Relaxed crystal structures

MnInBr3 (Pnma), relaxed in r2SCAN+U:
{"group": "Pnma", "cell": {"a": 9.642, "b": 3.993, "c": 15.447}, "sites": [["Mn", "4c", 0.1607, 0.25, 0.054], ["In", "4c", 0.4831, 0.25, 0.8261], ["Br", "4c", 0.0217, 0.25, 0.8988], ["Br", "4c", 0.1744, 0.25, 0.4971], ["Br", "4c", 0.2737, 0.25, 0.2088]]}

Cs2MnBr6 (Fm-3m), relaxed in r2SCAN+U:
{"group": "Fm-3m", "cell": {"a": 10.765}, "sites": [["Cs", "8c", 0.25, 0.25, 0.25], ["Mn", "4a", 0, 0, 0], ["Br", "24e", 0.2315, 0, 0]]}

CsMnBr4 (C2221), relaxed in r2SCAN+U:
{"group": "C222_1", "cell": {"a": 17.608, "b": 7.437, "c": 7.736}, "sites": [["Cs", "4a", 0.6036, 0, 0], ["Mn", "4a", 0.2546, 0, 0], ["Br", "4a", 0.395, 0, 0], ["Br", "4a", 0.1161, 0, 0], ["Br", "8c", 0.2589, 0.2598, 0.2003]]}
